Relaxed structures from a DFT study of P on N's site in Si3N4 (P63/m)

They can include metastable forms and reference structures, such as a clean host or a free molecule. Learned potentials proposed many of the starting structures, and made any amorphous part.

A periodic cell (N95PSi72, charge -2), relaxed in HSE06:
168
Lattice="0 -13.173 0 11.4082 -6.5865 0 -3.8027 6.5865 11.6245" pbc="T T T"
Si 10.038 -14.342 0.739
N 1.368 -11.191 0.725
N 8.999 -11.158 0.73
Si -0.216 -10.489 0.73
Si 7.377 -10.526 0.731
N 0.028 -8.778 0.721
N 7.593 -8.802 0.729
N 4.815 -8.749 0.724
Si 9.19 -8.157 0.736
Si 1.6 -8.083 0.717
Si 6.229 -7.743 0.72
N 1.385 -6.371 0.72
N 9.066 -6.431 0.741
Si 3.582 -3.89 0.733
N 0.921 -2.111 0.724
Si 2.449 -1.201 0.725
N 8.789 -15.536 0.765
N 5.161 -12.828 0.772
N 5.116 -4.762 0.758
N 3.669 -2.267 0.752
Si 6.719 -13.765 0.88
N 10.401 -17.611 2.185
Si 7.889 -15.901 2.226
N 2.372 -13.364 2.175
N 10.007 -13.387 2.191
Si 5.119 -11.937 2.203
Si 2.187 -11.656 2.18
Si 9.811 -11.658 2.177
N 3.747 -10.916 2.217
N 6.555 -10.939 2.21
Si 4.005 -9.223 2.181
N 10.009 -8.592 2.205
N 2.439 -8.503 2.17
N 6.23 -6.82 2.192
Si 8.994 -5.457 2.177
Si 1.377 -5.429 2.18
Si 5.998 -5.101 2.18
N 2.786 -4.461 2.201
N -0.006 -4.393 2.185
N 7.6 -4.43 2.189
Si 0.204 -2.671 2.174
N 6.467 -14.966 2.29
Si 5.44 -14.654 3.588
Si 10.054 -14.339 3.644
N 5.173 -12.927 3.638
N 1.366 -11.2 3.643
N 8.971 -11.213 3.634
Si -0.216 -10.501 3.637
Si 7.392 -10.494 3.644
N 0.024 -8.788 3.622
N 4.822 -8.746 3.639
Si 1.597 -8.093 3.619
Si 9.197 -8.113 3.645
Si 6.236 -7.747 3.643
N 1.38 -6.38 3.637
N 9.022 -6.389 3.641
N 5.184 -4.624 3.638
Si 3.601 -3.9 3.613
N 1.033 -2.174 3.626
N 3.844 -2.188 3.636
Si 2.454 -1.154 3.603
N 8.734 -15.443 3.684
N 7.611 -8.784 3.672
Si 5.174 -12.013 5.093
Si 2.21 -11.655 5.084
N 3.797 -10.966 5.103
N 6.582 -10.994 5.097
Si 4.015 -9.254 5.086
N 2.438 -8.539 5.064
N -1.411 -6.79 5.09
N 6.202 -6.792 5.094
Si 1.38 -5.418 5.074
Si 8.986 -5.432 5.086
Si -1.591 -5.065 5.081
Si 6.016 -5.066 5.087
N -0.002 -4.381 5.079
N 2.787 -4.404 5.077
N 7.606 -4.393 5.098
Si 0.224 -2.667 5.076
Si 7.828 -2.674 5.096
N -1.366 -1.968 5.094
N 6.253 -1.945 5.085
N 2.401 -0.206 5.076
N -1.012 2.16 5.091
N 5.209 -12.967 6.542
N 1.377 -11.205 6.539
N 8.981 -11.192 6.531
Si -0.209 -10.5 6.539
Si 7.393 -10.498 6.542
N 0.004 -8.779 6.502
N 4.823 -8.761 6.538
Si 1.593 -8.093 6.504
Si 9.198 -8.106 6.54
Si -1.381 -7.741 6.544
Si 6.224 -7.743 6.545
N 1.396 -6.367 6.525
N 9.006 -6.386 6.535
N 5.174 -4.624 6.54
Si 3.593 -3.908 6.528
N 1.027 -2.167 6.532
N 3.809 -2.196 6.529
Si 5.402 -1.522 6.523
Si 2.434 -1.151 6.527
N 8.631 -15.356 6.556
N 7.607 -8.782 6.551
N 2.433 -8.525 7.942
Si 5.185 -12.023 7.996
N 3.802 -10.978 7.998
N 6.594 -11.008 7.99
Si 4.011 -9.257 7.999
N -1.434 -6.78 7.985
N 6.197 -6.793 7.995
Si 1.369 -5.41 7.977
Si -1.595 -5.059 7.986
Si 6.009 -5.068 7.996
N -0.009 -4.371 7.967
N 2.78 -4.404 7.978
N 7.601 -4.398 7.99
Si 0.215 -2.662 7.984
Si 7.81 -2.683 7.997
N -1.367 -1.955 7.988
N 6.219 -2.002 7.975
N 2.408 -0.209 7.983
Si -2.425 1.152 7.987
Si 2.21 1.515 7.995
N -1.02 2.157 7.98
N -0.07 -8.782 9.317
Si 7.4 -10.5 9.442
N 4.919 -8.834 9.414
N 7.631 -8.787 9.449
Si 1.517 -8.066 9.361
Si -1.419 -7.737 9.447
Si 6.254 -7.747 9.445
N 1.365 -6.337 9.426
N -2.425 -4.607 9.435
N 5.164 -4.63 9.446
Si 3.58 -3.914 9.441
N 1.017 -2.165 9.437
N 3.793 -2.202 9.423
Si 5.388 -1.555 9.428
Si -2.2 -1.511 9.443
Si 2.424 -1.148 9.445
N -2.419 0.202 9.433
N 5.264 0.166 9.422
N 1.363 1.941 9.435
Si -0.219 2.673 9.445
N -2.825 4.42 9.452
N 3.877 -11.106 10.885
N 6.61 -11.027 10.892
Si 4.177 -9.409 10.891
N -1.436 -6.788 10.89
N 6.197 -6.805 10.904
Si 1.337 -5.403 10.914
Si -1.607 -5.076 10.899
Si 6.004 -5.075 10.906
N -0.034 -4.36 10.883
N 2.76 -4.386 10.882
N 7.594 -4.397 10.889
Si 0.208 -2.658 10.894
Si 7.79 -2.673 10.91
N 6.19 -2.01 10.887
N -1.361 -1.934 10.893
N 2.406 -0.21 10.892
Si 5.245 1.066 10.897
Si -2.425 1.16 10.889
Si 2.214 1.549 10.92
N -1.017 2.134 10.877
P 2.179 -8.814 11.2

A periodic cell (N95PSi72, charge -1, net moment 1 μB), relaxed in HSE06:
168
Lattice="0 -13.173 0 11.4082 -6.5865 0 -3.8027 6.5865 11.6245" pbc="T T T"
N 8.614 -15.351 0.737
Si 5.387 -14.694 0.731
Si 10.023 -14.335 0.741
N 5.207 -12.968 0.728
N 1.381 -11.175 0.709
N 8.976 -11.24 0.722
Si -0.212 -10.494 0.722
Si 7.405 -10.529 0.713
N 0 -8.782 0.741
N 4.835 -8.762 0.715
N 7.637 -8.827 0.673
Si 1.593 -8.103 0.732
Si 9.21 -8.121 0.715
Si 6.271 -7.787 0.683
N 1.412 -6.378 0.728
N 9.041 -6.394 0.722
N 5.157 -4.65 0.673
Si 3.577 -3.904 0.725
N 1.002 -2.155 0.718
N 3.796 -2.186 0.728
Si 2.41 -1.145 0.724
N 6.363 -6.86 2.108
Si 6.074 -5.143 2.071
N 7.632 -4.396 2.146
N 2.627 -4.271 2.127
N 10.404 -17.583 2.18
Si 7.807 -15.855 2.189
N 6.209 -15.162 2.19
N 10.002 -13.387 2.188
N 2.349 -13.337 2.159
Si 5.181 -12.011 2.175
Si 9.791 -11.669 2.18
Si 2.213 -11.613 2.162
N 3.809 -10.961 2.167
N 6.584 -11.001 2.169
Si 4.029 -9.243 2.176
N 10.035 -8.56 2.173
N 2.44 -8.539 2.183
Si 1.337 -5.417 2.169
Si 9.007 -5.443 2.178
N -0.044 -4.39 2.189
Si 0.205 -2.68 2.168
N 8.618 -15.34 3.633
Si 5.371 -14.683 3.637
Si 10.028 -14.332 3.638
N 5.212 -12.952 3.63
N 1.393 -11.157 3.618
N 8.947 -11.246 3.63
Si -0.199 -10.481 3.628
Si 7.388 -10.508 3.627
N 0.012 -8.767 3.636
N 4.845 -8.755 3.621
N 7.634 -8.814 3.609
Si 1.605 -8.079 3.637
Si 9.204 -8.111 3.63
Si 6.268 -7.751 3.617
N 1.4 -6.352 3.638
N 9.053 -6.382 3.633
Si 3.313 -3.727 3.646
N 1.005 -2.164 3.629
N 3.739 -2.078 3.63
Si 2.356 -1.066 3.627
P 4.833 -5.14 3.763
Si 5.181 -12.007 5.085
Si 2.212 -11.597 5.08
N 3.81 -10.954 5.078
N 6.583 -10.993 5.089
Si 4.039 -9.235 5.085
N 2.446 -8.533 5.088
N 6.367 -6.918 5.124
N -1.406 -6.801 5.088
Si 1.317 -5.409 5.102
Si 9.02 -5.43 5.09
Si -1.632 -5.086 5.083
N -0.066 -4.388 5.083
N 7.669 -4.372 5.098
N 2.563 -4.223 5.148
Si 0.199 -2.681 5.09
Si 7.809 -2.673 5.089
N -1.379 -1.971 5.086
N 6.211 -1.973 5.08
N 2.327 -0.147 5.084
N -0.982 2.176 5.081
Si 6.174 -5.2 5.478
N 8.617 -15.328 6.542
N 5.205 -12.96 6.532
N 8.958 -11.252 6.542
N 1.39 -11.159 6.538
Si -0.204 -10.484 6.538
N 0.007 -8.77 6.54
Si 1.6 -8.094 6.541
Si 9.209 -8.11 6.548
Si -1.382 -7.741 6.544
N 1.403 -6.371 6.543
N 9.053 -6.383 6.547
N 0.983 -2.14 6.542
N 3.759 -2.128 6.528
Si 5.375 -1.52 6.536
Si 2.378 -1.109 6.528
Si 7.395 -10.523 6.551
N 4.841 -8.773 6.552
N 7.648 -8.834 6.597
Si 6.281 -7.786 6.584
N 5.054 -4.52 6.646
Si 3.498 -3.832 6.56
Si 6.043 -5.125 7.922
Si 5.177 -12.025 7.993
N 3.803 -10.978 7.993
N 6.581 -11.013 8.002
Si 4.022 -9.262 7.999
N 2.438 -8.546 7.995
N 6.193 -6.861 8.05
N -1.396 -6.794 7.997
Si 1.364 -5.422 8.001
Si -1.599 -5.076 7.99
N -0.019 -4.388 7.985
N 2.722 -4.368 8.02
N 7.627 -4.374 8.048
Si 0.204 -2.672 7.996
Si 7.813 -2.671 7.996
N -1.376 -1.976 8.007
N 6.232 -1.952 7.982
N 2.372 -0.188 7.988
Si -2.419 1.164 7.994
Si 2.211 1.535 7.983
N -1.01 2.183 7.985
N 0.004 -8.78 9.447
Si 1.594 -8.107 9.447
Si -1.376 -7.739 9.448
N 1.401 -6.384 9.446
N 5.191 -4.657 9.438
N -2.432 -4.629 9.442
Si 3.619 -3.94 9.437
N 1.015 -2.172 9.442
N 3.807 -2.212 9.422
Si 5.393 -1.531 9.435
Si 2.429 -1.169 9.42
N -2.383 0.203 9.448
N 5.203 0.197 9.444
N 1.372 1.976 9.426
Si -0.213 2.679 9.439
N -2.782 4.429 9.447
Si 7.393 -10.51 9.45
N 4.817 -8.796 9.47
N 7.61 -8.802 9.482
Si 6.218 -7.776 9.487
Si -2.215 -1.522 9.453
Si 5.18 -12.031 10.898
N 3.792 -10.997 10.9
N 6.581 -11.006 10.902
Si 4.003 -9.281 10.913
N 2.424 -8.56 10.905
N -1.403 -6.784 10.898
N 6.206 -6.809 10.921
Si 1.383 -5.433 10.895
Si -1.587 -5.061 10.89
Si 6.015 -5.083 10.884
N 0.004 -4.388 10.89
N 2.79 -4.429 10.891
N 7.607 -4.394 10.915
Si 0.215 -2.671 10.894
Si 7.818 -2.679 10.89
N -1.371 -1.968 10.906
N 6.236 -1.977 10.883
N 2.413 -0.226 10.869
Si -2.421 1.157 10.895
Si 2.201 1.497 10.862
N -1.023 2.184 10.887

A periodic cell (N95PSi72), relaxed in HSE06:
168
Lattice="0 -13.173 0 11.4082 -6.5865 0 -3.8027 6.5865 11.6245" pbc="T T T"
N 8.65 -15.368 0.719
Si 5.411 -14.689 0.715
Si 10.037 -14.331 0.721
N 5.24 -12.964 0.73
N 1.381 -11.2 0.731
N 8.964 -11.222 0.732
Si -0.209 -10.504 0.727
Si 7.382 -10.51 0.734
N 0.005 -8.786 0.725
N 4.8 -8.735 0.734
Si 1.592 -8.103 0.73
Si 6.205 -7.734 0.74
N 1.418 -6.377 0.726
N 9.014 -6.399 0.737
N 5.181 -4.615 0.72
Si 3.596 -3.907 0.723
N 3.817 -2.196 0.717
Si 2.445 -1.143 0.74
N 7.555 -8.794 0.774
Si 9.138 -8.13 0.769
N 1.008 -2.146 0.805
N 10.393 -17.593 2.18
Si 7.821 -15.853 2.157
N 6.235 -15.149 2.165
N 2.399 -13.374 2.198
N 10.01 -13.376 2.168
Si 5.184 -12.021 2.182
Si 2.214 -11.653 2.186
Si 9.813 -11.653 2.181
N 3.804 -10.977 2.175
N 6.581 -11.001 2.191
Si 4.008 -9.26 2.18
N 2.424 -8.559 2.181
N 10.009 -8.57 2.209
N 6.192 -6.784 2.188
Si 1.378 -5.427 2.178
Si 8.987 -5.438 2.182
Si 6.013 -5.061 2.179
N -0.004 -4.382 2.193
N 2.783 -4.409 2.171
N 7.607 -4.394 2.173
Si 0.199 -2.662 2.238
N 8.625 -15.342 3.596
Si 5.386 -14.697 3.609
Si 10.032 -14.326 3.618
N 5.209 -12.972 3.63
N 1.376 -11.197 3.636
N 8.976 -11.206 3.633
Si -0.211 -10.499 3.633
Si 7.391 -10.5 3.639
N -0.001 -8.784 3.631
N 4.821 -8.762 3.628
Si 1.591 -8.108 3.632
Si 6.221 -7.74 3.635
N 1.406 -6.382 3.626
N 9.011 -6.38 3.641
N 5.173 -4.612 3.628
Si 3.587 -3.909 3.626
N 3.794 -2.194 3.614
Si 2.418 -1.15 3.645
N 7.596 -8.783 3.653
Si 9.184 -8.107 3.656
N 1.012 -2.165 3.674
Si 7.807 -2.662 5.03
Si 5.185 -12.027 5.085
Si 2.213 -11.647 5.088
N 3.806 -10.98 5.083
N 6.589 -11.008 5.092
Si 4.021 -9.267 5.078
N 2.436 -8.559 5.08
N -1.398 -6.79 5.065
N 6.199 -6.79 5.086
Si 1.38 -5.434 5.078
Si 8.984 -5.425 5.088
Si -1.59 -5.069 5.082
Si 6.009 -5.065 5.08
N 0 -4.391 5.097
N 2.777 -4.414 5.072
N 7.602 -4.382 5.075
Si 0.201 -2.673 5.112
N -1.385 -1.974 5.102
N 6.208 -1.985 5.058
N 2.391 -0.195 5.09
N -1.017 2.177 5.089
N 8.616 -15.319 6.462
N 5.211 -12.987 6.531
N 1.38 -11.2 6.546
N 8.984 -11.203 6.537
Si -0.205 -10.493 6.539
Si 7.396 -10.504 6.543
N 0.017 -8.783 6.537
N 4.845 -8.782 6.523
N 7.608 -8.786 6.548
Si 1.611 -8.102 6.534
Si 9.194 -8.102 6.55
Si -1.356 -7.73 6.524
Si 6.232 -7.745 6.533
N 1.439 -6.378 6.529
N 9.022 -6.375 6.542
N 5.161 -4.635 6.53
Si 3.578 -3.923 6.529
N 3.752 -2.207 6.492
Si 5.335 -1.544 6.497
Si 2.403 -1.146 6.536
N 0.997 -2.147 6.552
Si 7.723 -2.698 7.843
N -1.182 -6.71 7.92
N 6.091 -2.095 7.927
Si 5.198 -12.052 7.994
N 3.822 -10.997 7.991
N 6.598 -11.021 7.996
Si 4.053 -9.286 7.977
N 2.488 -8.544 7.971
N 6.194 -6.804 7.989
Si 1.375 -5.425 7.979
Si 5.996 -5.081 7.986
Si -1.551 -5.022 7.976
N 2.785 -4.421 7.989
N 7.596 -4.409 7.965
N 0.029 -4.344 8
Si 0.214 -2.637 8.007
N -1.381 -1.961 8.002
N 2.406 -0.205 7.992
Si -2.417 1.161 7.993
Si 2.225 1.515 7.991
N -1.024 2.205 7.999
Si 7.412 -10.52 9.447
N 0.132 -8.795 9.44
N 4.846 -8.789 9.436
N 7.611 -8.797 9.448
Si 1.704 -8.105 9.438
Si 6.234 -7.754 9.44
Si -1.028 -7.562 9.444
N 1.394 -6.386 9.442
N -2.397 -4.621 9.446
N 5.166 -4.64 9.443
Si 3.585 -3.923 9.444
N 3.774 -2.211 9.445
Si 5.376 -1.575 9.445
Si 2.427 -1.146 9.45
N -2.396 0.213 9.446
N 5.225 0.162 9.446
N 1.387 1.955 9.445
Si -0.186 2.681 9.444
P -3.058 5.106 9.446
N 1.008 -2.128 9.453
Si -2.217 -1.516 9.451
Si 5.198 -12.052 10.897
N 3.822 -10.998 10.893
N 6.598 -11.02 10.898
Si 4.053 -9.286 10.893
N 2.488 -8.544 10.904
N 6.196 -6.804 10.891
Si 1.376 -5.425 10.906
Si 5.997 -5.081 10.9
Si -1.551 -5.021 10.916
N 2.786 -4.421 10.898
N 7.596 -4.41 10.926
N 0.029 -4.344 10.894
Si 0.215 -2.636 10.9
N -1.38 -1.961 10.9
N 2.405 -0.206 10.908
Si -2.417 1.161 10.899
Si 2.225 1.515 10.9
N -1.025 2.204 10.887
N -1.183 -6.709 10.968
Si 7.722 -2.698 11.049
N 6.091 -2.095 10.964

A periodic cell (N95PSi72, charge +2), relaxed in HSE06:
168
Lattice="0 -13.173 0 11.4082 -6.5865 0 -3.8027 6.5865 11.6245" pbc="T T T"
N 8.68 -15.384 0.719
Si 10.048 -14.32 0.724
N 5.311 -12.854 0.718
N 8.958 -11.219 0.724
N 1.378 -11.135 0.718
Si -0.228 -10.483 0.724
Si 7.392 -10.486 0.717
N 0 -8.781 0.733
N 7.605 -8.781 0.715
N 4.818 -8.733 0.724
Si 1.588 -8.127 0.724
Si 9.188 -8.114 0.717
Si 6.236 -7.744 0.717
N 1.35 -6.411 0.718
N 9.041 -6.391 0.724
N 5.225 -4.758 0.718
N 0.872 -2.145 0.718
Si 5.733 -14.492 0.752
Si 3.596 -4.304 0.752
Si 2.079 -0.961 0.752
P 3.803 -2.195 1.311
N 10.4 -17.587 2.187
Si 7.941 -15.885 2.197
N 6.44 -15.025 2.21
N 9.991 -13.385 2.187
N 2.187 -13.255 2.21
Si 5.191 -11.94 2.185
Si 9.78 -11.668 2.182
Si 2.182 -11.525 2.197
N 6.591 -10.952 2.19
N 3.798 -10.941 2.18
Si 4.019 -9.221 2.182
N 9.993 -8.575 2.19
N 2.425 -8.545 2.187
N 6.233 -6.817 2.19
Si 1.286 -5.52 2.197
Si 9.018 -5.455 2.182
Si 6.078 -5.111 2.185
N 2.781 -4.65 2.21
N -0.028 -4.413 2.18
N 7.639 -4.404 2.18
Si 0.14 -2.707 2.185
N 3.803 -2.195 3.142
Si 5.512 -14.621 3.59
N 5.187 -12.943 3.616
N 8.97 -11.213 3.641
Si 7.399 -10.487 3.647
N 0 -8.781 3.647
N 4.817 -8.747 3.641
Si 9.186 -8.107 3.647
Si 6.232 -7.75 3.647
N 9.029 -6.384 3.641
N 5.21 -4.606 3.616
Si 3.595 -4.048 3.59
N 1.011 -2.208 3.616
Si 2.301 -1.088 3.59
N 8.693 -15.389 3.664
Si 10.051 -14.318 3.654
N 1.376 -11.121 3.664
Si -0.231 -10.481 3.654
N 7.606 -8.781 3.659
Si 1.588 -8.131 3.654
N 1.339 -6.419 3.664
Si 5.182 -12.001 5.093
Si 2.212 -11.627 5.087
N 3.804 -10.971 5.085
N 6.586 -10.997 5.089
Si 4.014 -9.252 5.094
N 2.428 -8.558 5.106
N -1.407 -6.79 5.106
N 6.196 -6.79 5.09
Si 1.358 -5.443 5.087
Si 8.994 -5.436 5.094
Si -1.599 -5.07 5.094
Si 6.029 -5.072 5.093
N -0.005 -4.392 5.085
N 2.785 -4.404 5.05
N 7.61 -4.394 5.085
Si 0.198 -2.684 5.093
Si 7.838 -2.687 5.087
N -1.374 -1.97 5.09
N 6.225 -1.971 5.05
N 2.398 -0.209 5.051
N -1.021 2.177 5.106
N 3.803 -2.195 6.406
N 8.617 -15.34 6.541
N 5.206 -12.967 6.528
N 1.372 -11.212 6.541
N 8.979 -11.208 6.545
Si 7.396 -10.497 6.544
N 4.817 -8.757 6.545
N 7.605 -8.781 6.543
Si 9.196 -8.105 6.544
Si 6.225 -7.742 6.544
N 1.419 -6.378 6.541
N 9.02 -6.379 6.545
N 5.18 -4.611 6.528
Si 3.599 -3.915 6.515
N 1.022 -2.179 6.529
Si 5.395 -1.511 6.515
Si 2.415 -1.158 6.515
Si -0.211 -10.499 6.557
N 0 -8.781 6.586
Si 1.593 -8.105 6.557
Si -1.382 -7.74 6.557
Si 5.185 -12.015 7.987
N 3.802 -10.979 7.988
N 6.586 -11 7.99
Si 4.013 -9.263 7.995
N 2.417 -8.559 8.02
N -1.401 -6.799 8.02
N 6.194 -6.789 7.99
Si 1.383 -5.424 7.984
Si -1.59 -5.065 7.995
Si 6.015 -5.068 7.987
N 0.002 -4.39 7.988
N 2.785 -4.4 7.964
N 7.604 -4.388 7.988
Si 0.208 -2.673 7.987
Si 7.809 -2.675 7.984
N -1.372 -1.969 7.99
N 6.221 -1.974 7.964
N 2.402 -0.211 7.965
Si -2.424 1.157 7.995
Si 2.216 1.515 7.984
N -1.016 2.187 8.02
Si 7.389 -10.492 9.438
N 4.845 -8.779 9.435
N 7.605 -8.781 9.448
Si 6.233 -7.739 9.438
N -2.424 -4.586 9.435
N 5.172 -4.621 9.434
Si 3.601 -3.901 9.414
N 1.017 -2.167 9.434
N 3.803 -2.195 9.373
Si -2.213 -1.527 9.438
Si 5.382 -1.517 9.414
Si 2.426 -1.166 9.414
N -2.421 0.194 9.435
N 5.219 0.204 9.434
Si 1.601 -8.087 9.473
Si -1.402 -7.742 9.473
N 1.406 -6.365 9.451
N 1.389 1.966 9.451
Si -0.199 2.658 9.473
N -2.796 4.402 9.451
N 0 -8.781 9.624
Si 5.206 -12.035 10.892
N 3.823 -10.992 10.897
N 6.594 -11.003 10.895
Si 4.076 -9.292 10.889
N 2.509 -8.512 10.904
N 6.188 -6.794 10.895
N -1.488 -6.743 10.904
Si 1.397 -5.367 10.868
Si 5.987 -5.076 10.892
Si -1.596 -4.996 10.889
N 0.003 -4.364 10.897
N 2.791 -4.363 10.87
N 7.581 -4.4 10.897
Si 7.753 -2.692 10.868
Si 0.215 -2.645 10.892
N -1.373 -1.96 10.895
N 6.186 -1.987 10.87
N 2.431 -0.234 10.87
Si -2.48 1.117 10.889
Si 2.258 1.475 10.868
N -1.021 2.084 10.904

A periodic cell (N95PSi72, charge +1, net moment 1 μB), relaxed in HSE06:
168
Lattice="0 -13.173 0 11.4082 -6.5865 0 -3.8027 6.5865 11.6245" pbc="T T T"
N 8.672 -15.382 0.728
Si 5.742 -14.499 0.726
Si 10.043 -14.323 0.729
N 5.326 -12.852 0.725
N 8.958 -11.219 0.726
N 1.381 -11.144 0.728
Si -0.223 -10.487 0.729
Si 7.39 -10.487 0.724
N 0 -8.782 0.731
N 7.605 -8.782 0.722
N 4.818 -8.734 0.727
Si 1.588 -8.122 0.729
Si 9.19 -8.116 0.724
Si 6.236 -7.742 0.724
N 1.355 -6.405 0.728
N 9.04 -6.391 0.726
N 5.22 -4.772 0.725
Si 3.586 -4.309 0.726
P 3.803 -2.195 0.728
N 0.862 -2.133 0.725
Si 2.08 -0.95 0.726
N 10.4 -17.589 2.187
Si 7.9 -15.876 2.2
N 6.376 -15.057 2.209
N 9.989 -13.384 2.187
N 2.247 -13.295 2.209
Si 5.196 -11.957 2.198
Si 9.789 -11.664 2.183
Si 2.195 -11.566 2.2
N 6.591 -10.951 2.196
N 3.802 -10.949 2.181
Si 4.018 -9.231 2.183
N 9.992 -8.576 2.196
N 2.428 -8.544 2.187
N 6.234 -6.818 2.196
Si 1.314 -5.489 2.2
Si 9.01 -5.45 2.183
Si 6.061 -5.107 2.198
N 2.785 -4.58 2.209
N -0.024 -4.405 2.181
N 7.63 -4.404 2.181
Si 0.152 -2.694 2.198
N 3.803 -2.195 3.508
Si 5.42 -14.672 3.612
Si 10.043 -14.322 3.65
N 5.192 -12.953 3.62
N 8.973 -11.211 3.64
Si -0.223 -10.487 3.65
N 0 -8.782 3.644
N 4.817 -8.751 3.64
Si 1.588 -8.122 3.65
N 9.026 -6.382 3.64
N 5.199 -4.606 3.621
Si 3.597 -3.943 3.612
N 1.016 -2.199 3.621
Si 2.391 -1.143 3.613
N 8.677 -15.383 3.658
N 1.379 -11.139 3.658
Si 7.4 -10.489 3.65
N 7.605 -8.782 3.667
Si 9.187 -8.106 3.65
Si 6.23 -7.75 3.65
N 1.352 -6.409 3.658
Si 5.18 -12.014 5.089
Si 2.209 -11.642 5.09
N 3.802 -10.975 5.088
N 6.583 -10.999 5.091
Si 4.012 -9.259 5.091
N 2.428 -8.556 5.101
N -1.409 -6.791 5.101
N 6.196 -6.787 5.091
Si 1.373 -5.438 5.09
Si 8.989 -5.431 5.091
Si -1.593 -5.068 5.091
Si 6.019 -5.064 5.089
N -0.001 -4.392 5.088
N 2.786 -4.416 5.067
N 7.608 -4.39 5.088
Si 0.21 -2.679 5.089
Si 7.826 -2.678 5.09
N -1.371 -1.971 5.091
N 6.235 -1.964 5.067
N 2.387 -0.204 5.067
N -1.019 2.176 5.101
N 8.625 -15.348 6.545
N 5.207 -12.971 6.533
N 1.374 -11.202 6.545
N 8.979 -11.203 6.538
Si 7.394 -10.498 6.541
N 4.821 -8.76 6.538
N 7.605 -8.782 6.547
Si 9.198 -8.107 6.541
Si 6.225 -7.74 6.541
N 1.409 -6.381 6.545
N 9.016 -6.381 6.538
N 5.177 -4.61 6.533
Si 3.59 -3.913 6.523
N 1.024 -2.177 6.533
N 3.803 -2.195 6.488
Si 5.396 -1.52 6.523
Si 2.422 -1.152 6.523
Si -0.211 -10.5 6.552
N 0 -8.782 6.581
Si 1.594 -8.105 6.553
Si -1.383 -7.739 6.553
Si 5.185 -12.02 7.986
N 3.804 -10.979 7.99
N 6.586 -11.004 7.988
Si 4.023 -9.265 7.99
N 2.43 -8.553 8.01
N -1.413 -6.791 8.01
N 6.191 -6.787 7.988
Si 1.379 -5.426 7.988
Si -1.592 -5.056 7.989
Si 6.011 -5.066 7.986
N 0.001 -4.388 7.989
N 2.782 -4.409 7.977
N 7.603 -4.391 7.99
Si 0.213 -2.672 7.986
Si 7.813 -2.679 7.988
N -1.368 -1.967 7.988
N 6.23 -1.972 7.977
N 2.396 -0.204 7.977
Si -2.431 1.15 7.989
Si 2.217 1.52 7.988
N -1.017 2.173 8.01
Si 7.383 -10.487 9.435
N 4.874 -8.798 9.422
N 7.605 -8.782 9.449
Si 6.24 -7.736 9.435
N -2.423 -4.552 9.422
N 5.17 -4.622 9.437
Si 3.597 -3.901 9.421
N 1.017 -2.165 9.437
N 3.803 -2.195 9.395
Si -2.214 -1.535 9.435
Si 5.383 -1.52 9.421
Si 2.428 -1.164 9.421
N -2.451 0.179 9.422
N 5.221 0.202 9.437
Si 1.617 -8.085 9.464
Si -1.411 -7.729 9.464
N 1.393 -6.366 9.455
N 1.396 1.977 9.455
Si -0.205 2.643 9.464
N -2.789 4.39 9.455
N 0 -8.782 9.569
Si 5.207 -12.037 10.894
N 3.827 -10.991 10.897
N 6.597 -11.005 10.896
Si 4.097 -9.29 10.88
N 2.573 -8.471 10.868
N 6.185 -6.796 10.896
N -1.555 -6.708 10.868
Si 1.394 -5.37 10.877
Si 5.986 -5.077 10.894
Si -1.607 -4.979 10.879
N 0 -4.362 10.897
N 2.788 -4.364 10.876
N 7.581 -4.404 10.897
Si 7.757 -2.694 10.878
Si 0.216 -2.644 10.894
N -1.373 -1.957 10.896
N 6.188 -1.989 10.876
N 2.432 -0.232 10.876
Si -2.489 1.098 10.879
Si 2.258 1.479 10.878
N -1.018 2.008 10.868
